Relaxed structures: C2221 BaNb2O6(001) on P21/c HfO2(111)

1 cell of BaNb2O6(001) on 1 of HfO2(111), with [110] along [1-10]; the film is strained by +2.5% and +0.2% in the plane and −0.6% along its normal. The learned potential PET-MAD placed the film on the substrate, for up to three pairs of terminations. DFT then relaxed up to 6 Å on each side of the interface, with the rest of the substrate held and the rest of the film rigid, and the same atoms of each slab alone.

The interface (8 Ba, 28 Hf, 16 Nb and 104 O atoms), relaxed in r2SCAN+rVV10:
156
Lattice="7.2577 0 0 -3.0792 6.7073 0 0 0 53.76" pbc="T T F"
O 6.05 1.411 7.237
O 3.15 2.099 7.496
O -2.011 6.27 7.548
O 1.466 5.434 7.752
Hf 2.819 0.131 8.246
Hf 3.311 6.417 8.177
Hf 5.031 2.633 8.427
Hf 1.735 3.395 8.509
O 3.644 4.27 8.833
O -0.323 3.401 8.882
O 4.726 0.867 9.36
O 1.789 1.541 9.487
O -0.544 5.865 10.016
O 3.813 6.518 10.214
O 1.659 4.09 10.437
O 5.049 3.1 10.634
Hf -0.353 4.079 10.952
Hf 3.553 4.56 11.073
Hf 1.497 0.549 11.229
Hf 5.364 1.019 11.347
O -0.002 1.998 11.671
O 3.383 0.969 11.864
O -1.891 5.281 12.074
O 2.544 5.975 12.33
O 3.06 3.529 12.784
O 0.246 4.245 13.043
O 5.3 1.898 13.273
O 1.431 0.823 13.453
Hf 3.329 1.791 13.814
Hf -0.057 2.284 13.899
Hf 2.095 4.954 14.047
Hf -1.291 5.447 14.132
O 0.607 6.415 14.493
O 3.996 5.34 14.673
O 1.792 2.993 14.903
O -1.022 3.709 15.162
O -0.514 1.234 15.595
O 3.93 1.95 15.854
O -1.353 6.31 16.083
O 2.035 5.235 16.263
Hf 3.934 6.203 16.625
Hf 0.547 6.696 16.71
Hf 5.778 2.659 16.858
Hf 2.392 3.152 16.942
O 4.29 4.12 17.304
O 0.421 3.045 17.484
O 5.475 0.698 17.713
O 2.662 1.414 17.972
O 0.09 5.646 18.406
O -2.724 6.363 18.665
O 2.33 4.016 18.894
O 5.719 2.941 19.074
Hf 0.359 3.908 19.436
Hf 4.231 4.401 19.52
Hf 2.204 0.365 19.669
Hf 6.075 0.858 19.753
O 0.716 1.826 20.115
O 4.105 0.751 20.295
O -1.178 5.11 20.524
O 3.266 5.827 20.783
O 3.817 3.394 21.261
O 0.969 4.076 21.475
O 6.034 1.622 21.728
O 2.162 0.671 21.904
Hf 4.051 1.65 22.238
Hf 0.668 2.109 22.333
Hf 2.812 4.845 22.529
Hf -0.609 5.297 22.562
O 1.248 6.239 22.974
O 4.683 5.337 23.127
O 2.472 2.915 23.373
O -0.497 3.471 23.412
O 0.405 1.175 24.172
O 4.618 1.79 24.226
O -0.638 5.801 24.675
O 2.786 5.2 24.759
Hf -0.829 2.672 25.18
Hf -2.611 6.057 25.185
Hf 1.149 6.61 25.166
Hf 3.05 3.005 25.435
O 4.893 3.901 25.738
O 0.909 3.53 25.886
O 6.061 0.818 26.008
O 3.033 1.183 26.121
O 1.644 5.814 27.248
O -2.637 6.222 27.397
O 2.77 3.349 27.559
Nb 5.907 0.437 27.918
O -0.328 2.381 27.913
Nb 0.833 3.837 27.86
O -0.391 5.072 28.626
O 4.572 1.449 28.778
O 1.963 1.069 29.279
Nb -1.832 6.131 29.266
Nb 3.307 2.78 29.369
O 4.495 4.133 29.633
O 1.551 3.687 29.72
O 3.519 6.695 29.671
O 3.631 2.048 31.216
Ba -0.837 2.807 31.155
O -1.287 5.824 31.19
Ba 1.529 5.928 31.357
O 6.757 0.542 32.608
O 1.358 3.476 32.614
O 3.973 4.458 32.564
Nb -2.185 5.885 32.946
Nb 3.029 2.467 32.996
O 2.265 0.844 33.38
O 4.806 2.087 33.721
O -0.83 4.718 33.738
O 1.675 5.927 34.089
Nb 5.886 0.617 34.468
Nb 0.792 3.951 34.511
O 2.609 3.257 34.849
O -0.019 2.339 34.897
O -2.852 6.231 34.852
Ba 2.195 0.889 36.291
O 5.21 0.931 36.294
Ba 4.872 3.86 36.291
O 0.353 4.743 36.286
O -0.037 2.297 37.683
O 2.579 3.277 37.727
O -2.817 6.213 37.721
Nb 6.121 0.868 38.062
Nb 0.909 4.285 38.11
O 1.677 5.908 38.493
O -0.864 4.667 38.843
O 4.77 2.031 38.859
O 2.266 0.829 39.199
Nb 3.147 2.805 39.626
Nb -1.945 6.14 39.58
O 6.792 0.522 39.969
O 1.33 3.497 39.967
O 3.959 4.413 40.012
O 3.58 2.013 41.401
Ba -0.935 2.898 41.404
O -1.275 5.827 41.409
Ba 1.743 5.865 41.405
O 6.726 0.51 42.846
O 1.371 3.558 42.861
O 3.973 4.44 42.851
Nb -2.206 5.934 43.143
Nb 2.969 2.542 43.163
O 2.175 0.889 43.51
O 4.71 2.046 43.955
O -0.829 4.83 44.013
O 1.657 5.947 44.504
Nb 5.924 0.693 44.868
Nb 0.814 4.05 44.93
O -0.101 2.39 45.092
O 2.561 3.196 45.168
O -2.83 6.268 45.154
Ba 2.648 0.491 46.003
Ba 4.947 3.752 46.044
O 5.161 1.133 46.489
O 0.197 4.716 46.531

The strained slab of C2221 BaNb2O6(001) alone (8 Ba, 16 Nb and 48 O atoms), relaxed in r2SCAN+rVV10:
72
Lattice="7.2577 0 0 -3.0792 6.7073 0 0 0 33.6" pbc="T T F"
O -0.145 2.377 7.205
O 2.595 3.295 7.379
O -2.723 6.379 7.381
O 1.718 5.923 7.642
Nb 6.04 0.564 7.849
Nb 0.811 3.819 7.805
O 4.874 2.015 8.533
O -0.701 4.836 8.471
O 2.269 0.936 9.027
Nb 3.313 2.822 9.124
Nb -1.833 6.169 9.146
O 6.663 0.425 9.619
O 1.28 3.453 9.572
O 4.002 4.454 9.598
O 3.596 2.111 11.039
O -1.288 5.823 11.051
Ba 1.701 5.814 11.13
Ba -0.979 2.882 11.153
O 3.975 4.459 12.417
O 6.759 0.542 12.461
O 1.361 3.476 12.467
Nb 3.031 2.468 12.849
Nb -2.183 5.885 12.799
O 2.267 0.844 13.234
O 4.808 2.088 13.574
O -0.828 4.719 13.591
O 1.678 5.928 13.942
Nb 5.888 0.618 14.321
Nb 0.794 3.952 14.365
O 2.612 3.258 14.702
O -2.849 6.231 14.705
O -0.017 2.34 14.751
Ba 2.198 0.89 16.144
O 5.212 0.931 16.148
Ba 4.874 3.86 16.144
O 0.356 4.743 16.139
O -0.034 2.297 17.536
O 2.581 3.278 17.58
O -2.814 6.214 17.574
Nb 6.124 0.869 17.915
Nb 0.911 4.285 17.963
O 1.68 5.909 18.346
O 4.773 2.031 18.713
O -0.862 4.667 18.696
O 2.268 0.829 19.052
Nb -1.942 6.14 19.433
Nb 3.149 2.805 19.479
O 6.794 0.523 19.822
O 1.332 3.498 19.82
O 3.962 4.414 19.865
O 3.582 2.013 21.254
Ba -0.932 2.898 21.257
O -1.272 5.827 21.262
Ba 1.746 5.866 21.258
O 6.728 0.51 22.699
O 1.373 3.559 22.714
O 3.975 4.441 22.704
Nb 2.971 2.542 23.017
Nb -2.204 5.934 22.996
O 2.178 0.889 23.363
O 4.712 2.047 23.808
O -0.827 4.83 23.866
O 1.66 5.947 24.357
Nb 5.926 0.694 24.721
Nb 0.817 4.05 24.783
O -0.099 2.39 24.945
O 2.564 3.197 25.021
O -2.828 6.268 25.007
Ba 2.65 0.492 25.856
Ba 4.949 3.753 25.897
O 5.163 1.133 26.342
O 0.199 4.717 26.384

The interface (8 Ba, 28 Hf, 16 Nb and 104 O atoms), relaxed in r2SCAN+rVV10:
156
Lattice="7.2577 0 0 -3.0792 6.7073 0 0 0 56" pbc="T T F"
O 6.05 1.411 7.526
O 3.15 2.099 7.785
O -2.011 6.27 7.838
O 1.466 5.434 8.041
Hf 2.819 0.131 8.535
Hf 3.311 6.417 8.467
Hf 5.031 2.633 8.716
Hf 1.735 3.395 8.798
O 3.644 4.27 9.123
O -0.323 3.401 9.171
O 4.726 0.867 9.65
O 1.789 1.541 9.777
O -0.544 5.865 10.305
O 3.813 6.518 10.503
O 1.659 4.09 10.727
O 5.049 3.1 10.923
Hf -0.353 4.079 11.242
Hf 3.553 4.56 11.363
Hf 1.497 0.549 11.519
Hf 5.364 1.019 11.636
O -0.002 1.998 11.96
O 3.383 0.969 12.153
O -1.891 5.281 12.364
O 2.544 5.975 12.619
O 3.06 3.529 13.074
O 0.246 4.245 13.333
O 5.3 1.898 13.562
O 1.431 0.823 13.742
Hf 3.329 1.791 14.104
Hf -0.057 2.284 14.188
Hf 2.095 4.954 14.337
Hf -1.291 5.447 14.421
O 0.607 6.415 14.783
O 3.996 5.34 14.963
O 1.792 2.993 15.192
O -1.022 3.709 15.451
O -0.514 1.234 15.885
O 3.93 1.95 16.144
O -1.353 6.31 16.373
O 2.035 5.235 16.553
Hf 3.934 6.203 16.915
Hf 0.547 6.696 16.999
Hf 5.778 2.659 17.148
Hf 2.392 3.152 17.232
O 4.29 4.12 17.594
O 0.421 3.045 17.774
O 5.475 0.698 18.003
O 2.662 1.414 18.262
O 0.09 5.646 18.695
O -2.724 6.363 18.954
O 2.33 4.016 19.184
O 5.719 2.941 19.363
Hf 0.359 3.908 19.725
Hf 4.231 4.401 19.81
Hf 2.204 0.365 19.958
Hf 6.075 0.858 20.043
O 0.716 1.826 20.404
O 4.105 0.751 20.584
O -1.178 5.11 20.814
O 3.266 5.827 21.073
O 3.784 3.366 21.523
O 0.957 4.069 21.763
O 6.013 1.705 21.988
O 2.137 0.652 22.189
Hf 4.055 1.593 22.555
Hf 0.648 2.109 22.598
Hf 2.773 4.82 22.762
Hf -0.563 5.305 22.879
O 1.278 6.225 23.167
O 4.672 5.255 23.428
O 2.519 2.841 23.609
O -0.374 3.527 23.829
O 0.217 1.073 24.289
O 4.622 1.708 24.598
O -0.619 6.109 25.009
O 2.677 5.101 25.089
Hf -2.68 6.005 25.337
Hf -0.721 2.51 25.542
Hf 3.134 2.994 25.564
Hf 1.202 6.595 25.848
O 4.941 3.959 26.02
O 1.132 2.924 26.183
O 6.355 0.606 26.496
O 3.448 1.444 26.813
O 0.778 5.458 27.564
Ba 1.543 1.914 28.509
O -0.7 3.461 29.054
Nb 0.119 5.189 29.272
O -1.499 6.178 29.312
O 3.814 3.118 29.414
O 4.358 0.354 29.654
Nb 5.303 1.912 29.847
O -0.287 1.069 30.344
O 1.561 4.28 30.34
O 2.201 1.68 31.186
Nb 2.979 3.376 31.181
Nb -2.03 6.563 31.268
O 4.013 5.163 31.514
O -0.423 5.605 31.517
O 4.884 2.391 31.622
O 0.527 0.643 33.035
Ba 1.893 6.58 32.98
O 2.329 3.653 33.067
Ba -0.473 3.476 33.194
O 4.339 4.972 34.425
O 4.635 2.181 34.469
O -0.304 5.955 34.475
Nb 3.239 3.545 34.807
Nb 1.104 0.256 34.857
O 1.869 1.879 35.242
O 6.586 0.636 35.582
O 1.884 4.712 35.599
O -0.621 3.503 35.95
Nb 5.506 2.106 36.329
Nb 0.262 5.479 36.373
O 3.906 3.2 36.714
O -1.555 6.173 36.71
O 4.152 0.383 36.759
O 0.701 4.688 38.147
Ba 1.938 1.834 38.153
O 6.181 1.792 38.156
Ba 3.44 5.571 38.152
O 4.17 0.426 39.545
O 3.871 3.217 39.582
O -1.525 6.153 39.589
Nb 5.27 1.855 39.923
Nb 0.146 5.146 39.972
O -0.623 3.522 40.355
O 6.621 0.692 40.721
O 1.918 4.763 40.704
O 1.868 1.894 41.061
Nb 2.999 3.29 41.441
Nb -2.092 6.625 41.488
O 4.599 2.201 41.83
O -0.276 5.933 41.828
O 4.352 5.017 41.874
O 0.519 0.695 43.244
Ba -0.707 3.537 43.198
Ba 2.018 6.537 43.215
O 2.373 3.628 43.261
O -0.247 6.033 44.648
O 4.685 2.218 44.742
O 4.327 4.997 44.719
Nb 3.309 3.475 45.04
Nb 1.008 0.355 45.138
O 1.871 1.927 45.33
O 6.537 0.737 45.837
O 1.879 4.641 45.888
Nb 0.202 5.451 46.383
O -0.554 3.624 46.66
O -1.602 6.181 46.846
Nb 5.529 2.16 46.889
O 3.914 3.196 47.011
O 4.154 0.008 47.353
Ba 3.411 5.677 47.926
O 6.036 1.573 48.474

The strained slab of C2221 BaNb2O6(001) alone (8 Ba, 16 Nb and 48 O atoms), relaxed in r2SCAN+rVV10:
72
Lattice="7.2577 0 0 -3.0792 6.7073 0 0 0 34.56" pbc="T T F"
O 0.698 4.697 6.943
Ba 1.465 2.188 7.544
O 4.29 0.496 8.145
O -1.466 6.308 8.407
Nb 0.335 5.551 8.451
O 3.706 3.089 8.553
O -0.726 3.303 8.726
Nb 5.296 1.992 9.075
O 6.618 0.695 9.558
O 1.692 4.644 9.605
O 1.837 1.887 10.113
Nb 2.905 3.413 10.331
Nb -2.05 6.558 10.337
O 4.29 4.968 10.709
O -0.312 5.904 10.67
O 4.654 2.238 10.822
O 0.564 0.619 12.151
Ba -0.628 3.625 12.215
O 2.309 3.643 12.213
Ba 1.992 6.56 12.241
O 4.641 2.19 13.602
O 4.345 4.981 13.558
O -0.298 5.964 13.608
Nb 3.246 3.555 13.94
Nb 1.111 0.265 13.99
O 1.875 1.889 14.375
O 6.592 0.645 14.715
O 1.891 4.721 14.732
O -0.614 3.513 15.083
Nb 5.512 2.115 15.462
Nb 0.269 5.488 15.506
O 3.912 3.209 15.847
O -1.549 6.182 15.843
O 4.159 0.393 15.892
Ba 1.945 1.843 17.285
O 6.188 1.802 17.289
O 0.708 4.697 17.28
Ba 3.447 5.58 17.285
O 4.177 0.435 18.678
O 3.878 3.226 18.715
O -1.518 6.162 18.722
Nb 5.276 1.864 19.056
Nb 0.152 5.155 19.104
O -0.616 3.532 19.488
O 1.925 4.773 19.837
O 6.627 0.701 19.854
O 1.874 1.904 20.194
Nb 3.006 3.3 20.574
Nb -2.086 6.635 20.621
O 4.606 2.21 20.963
O 4.359 5.026 21.006
O -0.269 5.942 20.961
Ba -0.7 3.546 22.331
Ba 2.025 6.546 22.348
O 0.526 0.704 22.377
O 2.38 3.638 22.394
O -0.24 6.042 23.781
O 4.692 2.228 23.875
O 4.333 5.006 23.851
Nb 3.315 3.485 24.173
Nb 1.014 0.364 24.271
O 1.877 1.936 24.463
O 6.543 0.746 24.97
O 1.885 4.651 25.021
Nb 0.208 5.46 25.516
O -0.548 3.633 25.793
Nb 5.535 2.169 26.022
O -1.596 6.191 25.979
O 3.921 3.205 26.144
O 4.161 0.017 26.486
Ba 3.418 5.686 27.059
O 6.043 1.582 27.607

The interface (8 Ba, 28 Hf, 16 Nb and 104 O atoms), relaxed in r2SCAN+rVV10:
156
Lattice="7.2577 0 0 -3.0792 6.7073 0 0 0 53.76" pbc="T T F"
O 6.05 1.411 6.539
O 3.15 2.099 6.798
O -2.011 6.27 6.85
O 1.466 5.434 7.054
Hf 2.819 0.131 7.548
Hf 3.311 6.417 7.48
Hf 5.031 2.633 7.729
Hf 1.735 3.395 7.811
O 3.644 4.27 8.135
O -0.323 3.401 8.184
O 4.726 0.867 8.662
O 1.789 1.541 8.789
O -0.544 5.865 9.318
O 3.813 6.518 9.516
O 1.659 4.09 9.739
O 5.049 3.1 9.936
Hf -0.353 4.079 10.255
Hf 3.553 4.56 10.375
Hf 1.497 0.549 10.532
Hf 5.364 1.019 10.649
O -0.002 1.998 10.973
O 3.383 0.969 11.166
O -1.891 5.281 11.377
O 2.544 5.975 11.632
O 3.06 3.529 12.087
O 0.246 4.245 12.346
O 5.3 1.898 12.575
O 1.431 0.823 12.755
Hf 3.329 1.791 13.117
Hf -0.057 2.284 13.201
Hf 2.095 4.954 13.349
Hf -1.291 5.447 13.434
O 0.607 6.415 13.796
O 3.996 5.34 13.975
O 1.792 2.993 14.205
O -1.022 3.709 14.464
O -0.514 1.234 14.897
O 3.93 1.95 15.156
O -1.353 6.31 15.386
O 2.035 5.235 15.565
Hf 3.934 6.203 15.927
Hf 0.547 6.696 16.012
Hf 5.778 2.659 16.16
Hf 2.392 3.152 16.244
O 4.29 4.12 16.606
O 0.421 3.045 16.786
O 5.475 0.698 17.015
O 2.662 1.414 17.274
O 0.09 5.646 17.708
O -2.724 6.363 17.967
O 2.33 4.016 18.196
O 5.719 2.941 18.376
Hf 0.359 3.908 18.738
Hf 4.231 4.401 18.822
Hf 2.204 0.365 18.971
Hf 6.075 0.858 19.055
O 0.716 1.826 19.417
O 4.105 0.751 19.597
O -1.178 5.11 19.826
O 3.266 5.827 20.085
O 3.771 3.392 20.534
O 0.957 4.072 20.793
O 6.017 1.674 21.011
O 2.147 0.655 21.205
Hf 4.024 1.654 21.489
Hf 0.643 2.101 21.652
Hf 2.798 4.814 21.808
Hf -0.615 5.273 21.931
O 1.282 6.257 22.221
O 4.67 5.253 22.465
O 2.488 2.873 22.672
O -0.4 3.485 22.83
O 0.398 1.114 23.429
O 4.631 1.825 23.447
O -0.584 5.921 24.036
O 2.687 5.121 24.095
Hf 4.401 0.066 24.308
Hf -2.664 6.001 24.512
Hf -0.709 2.551 24.604
Hf 2.991 2.972 24.707
O 4.88 3.801 25.019
O 6.118 0.654 25.314
O 1.025 3.216 25.358
O 3.284 1.226 25.63
O -2.374 5.843 26.581
Ba 0.229 5.502 27.143
O 2.996 3.97 27.754
O 2.511 6.7 28.085
O 0.365 3.155 28.213
Nb 3.994 5.52 28.189
O 1.37 0.575 28.634
Nb 2.088 2.258 28.658
O 3.809 1.67 29.248
O -1.839 4.458 29.172
O 0.669 5.502 29.747
Nb 4.936 0.204 29.998
Nb -0.371 3.582 29.961
O 3.473 5.876 30.264
O 6.2 1.931 30.403
O 1.619 2.835 30.396
Ba 1.193 0.466 31.786
O 4.215 0.531 31.818
O -0.695 4.311 31.813
Ba 3.838 3.482 31.9
O 6.198 1.896 33.195
O 1.555 2.879 33.245
O 3.415 5.813 33.239
Nb 5.099 0.47 33.577
Nb -0.115 3.887 33.627
O 0.649 5.511 34.011
O 3.744 1.636 34.368
O -1.892 4.267 34.352
O 1.239 0.427 34.72
Nb 2.122 2.403 35.142
Nb 4.286 5.737 35.099
O 5.765 0.124 35.483
O 0.304 3.097 35.48
O 2.933 4.015 35.528
O 2.561 1.612 36.917
Ba 5.3 2.495 36.922
O -2.296 5.424 36.925
Ba 0.719 5.465 36.922
O 2.95 4.058 38.314
O 5.731 0.141 38.352
O 0.335 3.077 38.358
Nb 2.005 2.07 38.741
Nb 4.05 5.486 38.692
O 1.236 0.447 39.124
O 3.778 1.688 39.474
O -1.856 4.324 39.49
O 0.648 5.526 39.83
Nb 4.859 0.215 40.211
Nb -0.233 3.55 40.257
O 6.212 1.941 40.643
O 1.584 2.857 40.597
O 3.38 5.832 40.6
Ba 1.159 0.506 41.984
O 4.173 0.572 42.011
Ba 3.862 3.413 41.959
O -0.614 4.282 42.047
O 6.215 1.867 43.439
O 3.403 5.719 43.403
O 1.597 2.805 43.534
Nb 4.993 0.547 43.851
Nb 0.056 3.866 43.871
O 0.753 5.525 44.102
O 3.714 1.712 44.609
O -1.753 4.284 44.642
Nb 4.064 5.515 45.146
O 1.229 0.272 45.37
O 5.787 0.194 45.626
Nb 1.973 1.989 45.624
O 0.388 3.055 45.784
O 3.307 4.191 46.125
Ba 5.235 2.5 46.721
O 2.712 1.797 47.22

The strained slab of C2221 BaNb2O6(001) alone (8 Ba, 16 Nb and 48 O atoms), relaxed in r2SCAN+rVV10:
72
Lattice="7.2577 0 0 -3.0792 6.7073 0 0 0 34.56" pbc="T T F"
O -2.351 5.448 6.942
Ba 0.218 5.601 7.551
O 2.916 3.91 8.202
O 2.539 6.693 8.421
Nb 4.022 5.447 8.477
O 0.343 3.231 8.58
O 1.405 0.615 8.739
Nb 2.081 2.299 9.085
O 3.779 1.656 9.615
O -1.876 4.495 9.606
O 0.668 5.515 10.111
Nb -0.391 3.611 10.34
Nb 4.982 0.197 10.369
O 3.468 5.916 10.703
O 6.152 1.967 10.758
O 1.556 2.788 10.823
Ba 1.212 0.443 12.234
O 4.23 0.527 12.196
O -0.697 4.327 12.202
Ba 3.837 3.485 12.281
O 6.195 1.901 13.58
O 1.552 2.883 13.63
O 3.411 5.817 13.624
Nb 5.095 0.474 13.962
Nb -0.119 3.892 14.012
O 0.645 5.516 14.396
O -1.895 4.272 14.737
O 3.74 1.641 14.754
O 1.235 0.432 15.105
Nb 2.118 2.408 15.527
Nb 4.282 5.742 15.484
O 5.762 0.128 15.868
O 0.301 3.102 15.865
O 2.929 4.02 15.913
O 2.557 1.616 17.302
Ba 5.296 2.499 17.307
O -2.3 5.428 17.31
Ba 0.715 5.47 17.307
O 5.727 0.146 18.737
O 0.331 3.082 18.743
O 2.947 4.062 18.699
Nb 2.002 2.074 19.126
Nb 4.047 5.491 19.077
O 1.233 0.451 19.509
O 3.774 1.692 19.859
O -1.86 4.328 19.875
O 0.645 5.531 20.215
Nb 4.855 0.219 20.596
Nb -0.236 3.554 20.642
O 6.208 1.946 21.028
O 1.58 2.862 20.982
O 3.376 5.837 20.985
Ba 3.859 3.417 22.343
Ba 1.155 0.51 22.369
O 4.17 0.577 22.396
O -0.617 4.287 22.433
O 6.211 1.872 23.824
O 3.4 5.723 23.788
O 1.594 2.809 23.919
Nb 4.989 0.551 24.236
Nb 0.052 3.871 24.256
O 0.749 5.529 24.487
O 3.71 1.716 24.994
O -1.756 4.288 25.027
Nb 4.061 5.519 25.531
O 1.225 0.276 25.755
O 5.783 0.199 26.011
Nb 1.969 1.994 26.009
O 0.384 3.059 26.169
O 3.303 4.196 26.51
Ba 5.231 2.505 27.106
O 2.709 1.801 27.605
